Relaxed structures from a DFT study of acetylacetone (enol) adsorbed on bare monoclinic HfO2(-111)

They can include metastable forms and reference structures, such as a clean host or a free molecule. Learned potentials proposed many of the starting structures, and made any amorphous part.

A slab (C5H8Hf36O74), relaxed in r2SCAN+rVV10 with the first 36 atoms held:
123
Lattice="11.8704 0 0 -4.9449 11.0328 0 0 0 30" pbc="T T F"
O 7.925 3.174 5
O 2.319 6.852 5
O -3.286 10.529 5
O 10.59 0.415 5.448
O 4.985 4.093 5.448
O -0.62 7.771 5.448
O 4.385 0.5 5.553
O -1.22 4.177 5.553
O 5.045 7.855 5.553
O 8.164 0.628 5.949
Hf 9.442 2.306 5.904
O 2.559 4.306 5.949
Hf 3.837 5.984 5.904
O -3.046 7.983 5.949
Hf -1.768 9.662 5.904
O 1.771 1.988 6.135
O 8.036 5.665 6.135
O 2.431 9.343 6.135
Hf 3.791 2.556 6.16
Hf -1.815 6.234 6.16
Hf 4.451 9.911 6.16
Hf 6.25 0.095 6.445
Hf 0.579 0.316 6.425
Hf 0.645 3.773 6.445
Hf 6.844 3.994 6.425
Hf 6.91 7.45 6.445
Hf 1.239 7.671 6.425
O 5.826 2.099 6.943
O 0.221 5.776 6.943
O 6.486 9.454 6.943
O -0.571 2.208 7.154
O 5.695 5.886 7.154
O 0.089 9.564 7.154
O 8.513 3.061 7.492
O 2.908 6.738 7.492
O -2.697 10.416 7.492
O 3.736 2.895 8.127
O -1.883 6.554 8.135
O 4.398 10.235 8.133
O 6.639 0.172 8.496
O 1.021 3.842 8.506
O 7.3 7.54 8.498
O 0.233 0.265 8.734
O 6.493 3.941 8.73
O 0.889 7.623 8.728
Hf 5.483 2.022 9.03
Hf 6.152 9.371 9.034
Hf -0.132 5.716 9.07
O 4.217 0.432 9.191
O 4.872 7.79 9.204
Hf -0.295 2.236 9.296
O -1.382 4.098 9.274
Hf 5.99 5.927 9.264
Hf 0.374 9.59 9.271
O 9.622 1.665 9.532
Hf 8.528 3.529 9.49
Hf 2.929 7.199 9.504
Hf -2.667 10.879 9.471
O 4.056 5.347 9.566
O -1.574 9.046 9.554
Hf 8.375 0.073 9.736
Hf 2.77 3.78 9.728
Hf -2.817 7.431 9.776
O 1.783 1.835 10.047
O 8.021 5.512 10.058
O 2.425 9.18 10.055
O 7.211 1.908 10.279
O 1.637 5.596 10.254
O -3.985 9.281 10.292
O 4.515 2.88 10.638
O -1.096 6.632 10.636
O 5.202 10.267 10.649
O -0.298 2.493 11.346
O 6.001 6.438 11.264
O 0.396 10.072 11.281
O 8.82 3.522 11.598
O 3.206 7.215 11.64
O -2.4 10.951 11.603
O 2.42 3.659 11.815
O 3.089 11.022 11.824
O -3.173 7.375 11.874
Hf 1.494 1.712 12.223
Hf 7.594 1.97 12.332
Hf 7.63 5.475 12.329
Hf 2.076 9.101 12.309
O -0.03 5.051 12.447
Hf 1.965 5.638 12.38
Hf -3.603 9.37 12.35
Hf 4.472 3.227 12.602
O 6.484 3.78 12.594
O 0.874 7.433 12.573
Hf 5.136 10.583 12.618
Hf -1.146 6.872 12.727
O 0.256 0.139 12.778
Hf -1.319 3.504 12.814
O 6.351 8.841 12.824
O 5.703 1.468 12.879
Hf 5.055 7.155 12.851
Hf -0.516 10.802 12.885
O 9.467 1.585 13.239
O 3.925 5.242 13.174
O -1.752 9.025 13.245
O 3.27 1.675 13.325
O 9.45 5.316 13.261
O 3.927 9.043 13.311
O 0.528 2.769 13.783
O 6.564 6.284 13.767
O 1.005 9.926 13.763
O -0.443 6.43 14.791
C 0.488 3.582 14.927
C 1.329 4.859 14.91
O -0.93 3.933 14.971
H -1.006 4.936 15.016
C 0.806 6.133 15.071
H 1.416 8.189 15.132
H 2.336 4.718 15.29
H 2.712 7.019 15.572
C 1.645 7.243 15.624
H 1.851 2.391 16.062
C 0.823 2.746 16.144
H 0.15 1.888 16.174
H 1.384 7.358 16.681
H 0.713 3.331 17.057

A slab (C5H8Hf36O74), relaxed in r2SCAN+rVV10 with the first 36 atoms held:
123
Lattice="11.8704 0 0 -4.9449 11.0328 0 0 0 30" pbc="T T F"
O 7.925 3.174 5
O 2.319 6.852 5
O -3.286 10.529 5
O 10.59 0.415 5.448
O 4.985 4.093 5.448
O -0.62 7.771 5.448
O 4.385 0.5 5.553
O -1.22 4.177 5.553
O 5.045 7.855 5.553
O 8.164 0.628 5.949
Hf 9.442 2.306 5.904
O 2.559 4.306 5.949
Hf 3.837 5.984 5.904
O -3.046 7.983 5.949
Hf -1.768 9.662 5.904
O 1.771 1.988 6.135
O 8.036 5.665 6.135
O 2.431 9.343 6.135
Hf 3.791 2.556 6.16
Hf -1.815 6.234 6.16
Hf 4.451 9.911 6.16
Hf 6.25 0.095 6.445
Hf 0.579 0.316 6.425
Hf 0.645 3.773 6.445
Hf 6.844 3.994 6.425
Hf 6.91 7.45 6.445
Hf 1.239 7.671 6.425
O 5.826 2.099 6.943
O 0.221 5.776 6.943
O 6.486 9.454 6.943
O -0.571 2.208 7.154
O 5.695 5.886 7.154
O 0.089 9.564 7.154
O 8.513 3.061 7.492
O 2.908 6.738 7.492
O -2.697 10.416 7.492
O 3.733 2.904 8.136
O -1.867 6.567 8.129
O 4.4 10.249 8.129
O 6.634 0.184 8.496
O 1.041 3.855 8.503
O 7.297 7.534 8.5
O 0.229 0.266 8.735
O 6.494 3.952 8.737
O 0.882 7.616 8.733
Hf -0.111 5.691 9.027
Hf 6.149 9.382 9.03
Hf 5.463 2.045 9.063
O 4.207 0.428 9.185
O -1.39 4.107 9.183
O 4.875 7.79 9.199
Hf -0.273 2.248 9.275
Hf 5.964 5.927 9.302
Hf 0.377 9.605 9.264
Hf 8.546 3.518 9.47
Hf 2.929 7.224 9.488
Hf -2.671 10.896 9.501
O 9.652 1.669 9.57
O 4.035 5.366 9.594
O -1.566 9.025 9.573
Hf 8.368 0.079 9.73
Hf -2.827 7.448 9.724
Hf 2.808 3.734 9.794
O 8.034 5.509 10.038
O 2.413 9.205 10.021
O 1.762 1.835 10.061
O 7.236 1.92 10.263
O 1.622 5.597 10.275
O -3.996 9.269 10.276
O -1.095 6.546 10.641
O 5.174 10.233 10.647
O 4.509 2.875 10.669
O -0.254 2.74 11.282
O 6.013 6.409 11.337
O 0.395 10.097 11.271
O 8.856 3.582 11.596
O 3.217 7.31 11.607
O -2.395 10.898 11.611
O 8.026 0.009 11.819
O -3.177 7.351 11.811
O 2.424 3.677 11.893
Hf 7.764 5.378 12.193
Hf 1.426 1.776 12.347
Hf 7.591 2.009 12.31
Hf 1.965 5.703 12.302
Hf 2.045 9.168 12.327
Hf -3.618 9.346 12.327
O 6.499 3.809 12.488
O 0.207 0.107 12.611
Hf -1.153 6.91 12.608
O 0.853 7.49 12.581
Hf 5.122 10.594 12.609
O 5.71 1.468 12.839
Hf 4.465 3.241 12.82
Hf -1.172 3.463 12.881
O 0.082 5.168 12.885
Hf 4.959 7.199 12.886
O 6.346 8.818 12.896
Hf -0.545 10.843 12.866
O 3.803 5.397 13.149
O 9.468 1.606 13.208
O -1.76 8.943 13.231
O 3.249 1.611 13.328
O -2.349 5.356 13.31
O 3.911 9.059 13.312
O 0.327 2.58 13.78
O 6.74 6.265 13.765
O 0.971 9.956 13.771
O 4.95 3.629 14.775
H 4.555 5.687 15.066
C 6.471 6.157 15.15
O 5.044 6.529 15.175
H 6.505 1.587 15.433
C 6.037 3.674 15.529
H 6.931 8.222 15.482
C 6.751 4.807 15.727
H 8.284 7.102 15.761
C 7.211 7.25 15.89
C 6.401 2.376 16.185
H 7.607 4.757 16.389
H 5.586 2.062 16.841
H 7.32 2.45 16.765
H 6.971 7.221 16.952

A slab (C5H8Hf36O74), relaxed in r2SCAN+rVV10 with the first 36 atoms held:
123
Lattice="11.8704 0 0 -4.9449 11.0328 0 0 0 30" pbc="T T F"
O 7.925 3.174 5
O 2.319 6.852 5
O -3.286 10.529 5
O 10.59 0.415 5.448
O 4.985 4.093 5.448
O -0.62 7.771 5.448
O 4.385 0.5 5.553
O -1.22 4.177 5.553
O 5.045 7.855 5.553
O 8.164 0.628 5.949
Hf 9.442 2.306 5.904
O 2.559 4.306 5.949
Hf 3.837 5.984 5.904
O -3.046 7.983 5.949
Hf -1.768 9.662 5.904
O 1.771 1.988 6.135
O 8.036 5.665 6.135
O 2.431 9.343 6.135
Hf 3.791 2.556 6.16
Hf -1.815 6.234 6.16
Hf 4.451 9.911 6.16
Hf 6.25 0.095 6.445
Hf 0.579 0.316 6.425
Hf 0.645 3.773 6.445
Hf 6.844 3.994 6.425
Hf 6.91 7.45 6.445
Hf 1.239 7.671 6.425
O 5.826 2.099 6.943
O 0.221 5.776 6.943
O 6.486 9.454 6.943
O -0.571 2.208 7.154
O 5.695 5.886 7.154
O 0.089 9.564 7.154
O 8.513 3.061 7.492
O 2.908 6.738 7.492
O -2.697 10.416 7.492
O 3.729 2.907 8.137
O -1.864 6.582 8.117
O 4.399 10.255 8.131
O 6.64 0.18 8.499
O 1.037 3.846 8.501
O 7.293 7.544 8.489
O 0.24 0.276 8.726
O 6.488 3.943 8.728
O 0.885 7.621 8.744
Hf 5.473 2.035 9.028
Hf -0.09 5.696 9.043
Hf 6.139 9.375 9.027
O 4.217 0.428 9.179
O -1.386 4.1 9.19
O 4.865 7.792 9.196
Hf -0.297 2.243 9.268
Hf 5.979 5.931 9.269
Hf 0.389 9.596 9.29
Hf 8.534 3.544 9.48
Hf 2.914 7.195 9.537
Hf -2.659 10.889 9.474
O 9.637 1.672 9.57
O 4.057 5.353 9.588
O -1.553 9.031 9.609
Hf 8.365 0.075 9.744
Hf -2.841 7.431 9.715
Hf 2.759 3.808 9.776
O 8.022 5.518 10.027
O 1.775 1.842 10.067
O 2.438 9.188 10.062
O 7.217 1.925 10.278
O 1.621 5.592 10.292
O -3.98 9.296 10.265
O 4.503 2.877 10.648
O -1.161 6.501 10.597
O 5.201 10.266 10.633
O -0.253 2.683 11.301
O 6.055 6.493 11.258
O 0.457 10.156 11.286
O 8.864 3.566 11.586
O -2.36 10.964 11.604
O 3.239 7.238 11.654
O 8.051 0.016 11.839
O -3.164 7.384 11.816
O 2.42 3.706 11.876
Hf 1.516 1.745 12.226
Hf 7.617 2.001 12.32
Hf 7.663 5.499 12.334
O 0.775 7.505 12.309
Hf -3.58 9.379 12.314
Hf 2.101 9.088 12.378
Hf -1.149 6.912 12.542
Hf 4.499 3.25 12.605
O 6.524 3.8 12.562
Hf 2.033 5.713 12.581
Hf 5.17 10.628 12.587
O 0.268 0.177 12.658
Hf -1.269 3.525 12.786
O 0.034 5.149 12.773
Hf 5.085 7.182 12.849
O 6.409 8.88 12.848
O 5.74 1.49 12.928
Hf -0.486 10.83 12.875
O 4.11 5.238 13.077
O 9.501 1.657 13.234
O -1.725 8.988 13.208
O 3.273 1.687 13.333
O -2.362 5.349 13.307
O 4.014 9.119 13.281
O 0.349 2.622 13.842
O 6.623 6.32 13.767
O 0.988 9.908 13.802
H 0.923 3.317 14.241
O 2.432 7.206 14.193
O 1.935 4.599 14.512
C 2.622 7.212 15.463
C 2.302 4.793 15.718
H 3.744 8.986 15.745
H 2.017 9.209 15.768
H 2.855 2.784 16.118
C 2.814 8.542 16.108
C 2.649 6.043 16.226
C 2.291 3.584 16.603
H 1.265 3.22 16.706
H 2.835 8.467 17.192
H 2.881 6.125 17.278
H 2.7 3.788 17.589

A slab (C5H8Hf36O74), relaxed in r2SCAN+rVV10 with the first 36 atoms held:
123
Lattice="11.8704 0 0 -4.9449 11.0328 0 0 0 30" pbc="T T F"
O 7.925 3.174 5
O 2.319 6.852 5
O -3.286 10.529 5
O 10.59 0.415 5.448
O 4.985 4.093 5.448
O -0.62 7.771 5.448
O 4.385 0.5 5.553
O -1.22 4.177 5.553
O 5.045 7.855 5.553
O 8.164 0.628 5.949
Hf 9.442 2.306 5.904
O 2.559 4.306 5.949
Hf 3.837 5.984 5.904
O -3.046 7.983 5.949
Hf -1.768 9.662 5.904
O 1.771 1.988 6.135
O 8.036 5.665 6.135
O 2.431 9.343 6.135
Hf 3.791 2.556 6.16
Hf -1.815 6.234 6.16
Hf 4.451 9.911 6.16
Hf 6.25 0.095 6.445
Hf 0.579 0.316 6.425
Hf 0.645 3.773 6.445
Hf 6.844 3.994 6.425
Hf 6.91 7.45 6.445
Hf 1.239 7.671 6.425
O 5.826 2.099 6.943
O 0.221 5.776 6.943
O 6.486 9.454 6.943
O -0.571 2.208 7.154
O 5.695 5.886 7.154
O 0.089 9.564 7.154
O 8.513 3.061 7.492
O 2.908 6.738 7.492
O -2.697 10.416 7.492
O 3.735 2.878 8.134
O -1.867 6.588 8.132
O 4.39 10.261 8.127
O 6.641 0.183 8.499
O 1.035 3.846 8.499
O 7.295 7.529 8.496
O 0.232 0.275 8.728
O 6.491 3.937 8.733
O 0.894 7.622 8.738
Hf 5.489 2.008 9.035
Hf -0.125 5.708 9.028
Hf 6.144 9.392 9.065
O 4.211 0.426 9.21
O -1.393 4.115 9.182
O 4.878 7.78 9.209
Hf -0.297 2.241 9.272
Hf 5.984 5.921 9.264
Hf 0.39 9.604 9.273
Hf 8.53 3.551 9.478
O 4.029 5.338 9.546
Hf 2.938 7.212 9.497
Hf -2.678 10.845 9.495
O 9.642 1.699 9.587
O -1.543 9.023 9.583
Hf 2.777 3.763 9.73
Hf 8.404 0.072 9.771
Hf -2.853 7.457 9.758
O 8.03 5.535 10.033
O 1.771 1.81 10.063
O 2.435 9.193 10.062
O 7.225 1.919 10.292
O 1.61 5.583 10.277
O -3.973 9.277 10.262
O -1.096 6.549 10.648
O 5.154 10.262 10.624
O 4.521 2.883 10.652
O -0.227 2.77 11.289
O 5.971 6.309 11.277
O 0.45 10.126 11.274
O 8.823 3.621 11.586
O 3.228 7.208 11.599
O -2.387 10.915 11.654
O 2.419 3.655 11.827
O 8.077 0.018 11.905
O -3.191 7.381 11.856
Hf 1.487 1.706 12.205
Hf 7.6 2.031 12.337
Hf 7.658 5.49 12.326
Hf 2.004 5.654 12.328
Hf 2.095 9.12 12.334
O 0.188 0.166 12.477
Hf -3.612 9.364 12.475
Hf 4.468 3.222 12.621
Hf -1.114 6.913 12.603
O 0.902 7.446 12.608
O 6.274 8.794 12.577
O 6.489 3.806 12.653
Hf 5.127 10.554 12.719
Hf -1.292 3.524 12.786
Hf 5.056 7.153 12.841
O 5.706 1.489 12.89
O 0.118 5.106 12.906
Hf -0.488 10.802 12.871
O -1.559 8.909 13.104
O 9.451 1.787 13.245
O 3.855 5.245 13.236
O 3.254 1.675 13.311
O -2.339 5.365 13.314
O 3.896 8.95 13.338
O 6.608 6.33 13.767
O 1.032 9.943 13.78
O 0.279 2.516 13.859
H -0.026 1.765 14.387
O -3.846 9.45 14.55
O 5.536 10.705 14.789
H 8.406 6.847 15.385
C 7.618 8.784 15.559
H 3.303 9.757 15.824
C 5.407 9.914 15.783
H -2.31 8.042 16.006
C -3.346 7.704 16.058
C 6.386 9 16.187
C 4.11 10.003 16.522
H 8.894 0.005 16.834
H 6.162 8.386 17.048
H 8.279 7.384 17.069
H 4.066 9.345 17.387

A slab (C5H8Hf36O74), relaxed in r2SCAN+rVV10 with the first 36 atoms held:
123
Lattice="11.8704 0 0 -4.9449 11.0328 0 0 0 30" pbc="T T F"
O 7.925 3.174 5
O 2.319 6.852 5
O -3.286 10.529 5
O 10.59 0.415 5.448
O 4.985 4.093 5.448
O -0.62 7.771 5.448
O 4.385 0.5 5.553
O -1.22 4.177 5.553
O 5.045 7.855 5.553
O 8.164 0.628 5.949
Hf 9.442 2.306 5.904
O 2.559 4.306 5.949
Hf 3.837 5.984 5.904
O -3.046 7.983 5.949
Hf -1.768 9.662 5.904
O 1.771 1.988 6.135
O 8.036 5.665 6.135
O 2.431 9.343 6.135
Hf 3.791 2.556 6.16
Hf -1.815 6.234 6.16
Hf 4.451 9.911 6.16
Hf 6.25 0.095 6.445
Hf 0.579 0.316 6.425
Hf 0.645 3.773 6.445
Hf 6.844 3.994 6.425
Hf 6.91 7.45 6.445
Hf 1.239 7.671 6.425
O 5.826 2.099 6.943
O 0.221 5.776 6.943
O 6.486 9.454 6.943
O -0.571 2.208 7.154
O 5.695 5.886 7.154
O 0.089 9.564 7.154
O 8.513 3.061 7.492
O 2.908 6.738 7.492
O -2.697 10.416 7.492
O 3.739 2.893 8.131
O -1.865 6.591 8.131
O 4.397 10.273 8.127
O 6.643 0.183 8.5
O 1.036 3.854 8.496
O 7.298 7.536 8.497
O 0.228 0.274 8.732
O 6.491 3.942 8.732
O 0.891 7.625 8.736
Hf 5.49 2.014 9.032
Hf -0.123 5.708 9.025
Hf 6.142 9.39 9.062
O 4.21 0.43 9.192
O -1.397 4.113 9.163
O 4.871 7.78 9.167
Hf -0.294 2.245 9.275
Hf 5.984 5.927 9.262
Hf 0.384 9.609 9.277
Hf 8.533 3.554 9.48
Hf 2.938 7.223 9.497
Hf -2.677 10.859 9.489
O 9.653 1.688 9.616
O 4.04 5.348 9.574
O -1.547 9.027 9.588
Hf 2.777 3.772 9.726
Hf 8.399 0.065 9.767
Hf -2.852 7.456 9.758
O 1.776 1.826 10.048
O 8.027 5.533 10.034
O 2.42 9.198 10.062
O 7.226 1.925 10.285
O 1.614 5.594 10.275
O -3.972 9.283 10.269
O 4.517 2.879 10.645
O -1.098 6.541 10.645
O 5.116 10.18 10.637
O -0.198 2.843 11.273
O 6.008 6.417 11.265
O 0.442 10.143 11.282
O 8.839 3.623 11.587
O 3.237 7.232 11.6
O -2.353 10.944 11.632
O 2.428 3.671 11.824
O 8.069 0.031 11.897
O -3.188 7.397 11.852
O 0.145 0.209 12.236
Hf 1.493 1.721 12.195
Hf 7.601 2.039 12.324
Hf 7.665 5.514 12.333
Hf 2.014 5.671 12.324
Hf 2.094 9.14 12.342
Hf -3.592 9.411 12.43
Hf 4.473 3.241 12.609
O 6.489 3.825 12.597
Hf -1.109 6.913 12.598
O 0.906 7.457 12.597
Hf 5.137 10.607 12.704
Hf -1.276 3.535 12.778
Hf 5.072 7.187 12.844
O 6.353 8.851 12.773
O 5.715 1.503 12.901
O 0.136 5.112 12.934
Hf -0.502 10.822 12.884
O -1.571 8.885 13.106
O 9.467 1.766 13.22
O 3.871 5.274 13.221
O 3.269 1.703 13.301
O -2.331 5.369 13.303
O 3.914 8.984 13.331
O 0.27 2.471 13.843
O 6.59 6.314 13.769
O 1.015 9.947 13.788
H -0.049 1.704 14.341
O -3.431 10.359 14.357
O 5.711 10.812 14.742
C -3.479 10.032 15.593
H -1.516 9.226 15.709
C 5.917 10.144 15.806
H 4.003 9.265 15.91
C 7.196 9.824 16.284
C -2.162 9.89 16.289
H -1.677 10.872 16.3
C 4.701 9.763 16.589
H 4.199 10.671 16.933
H 7.262 9.41 17.281
H -2.256 9.534 17.312
H 4.928 9.125 17.44
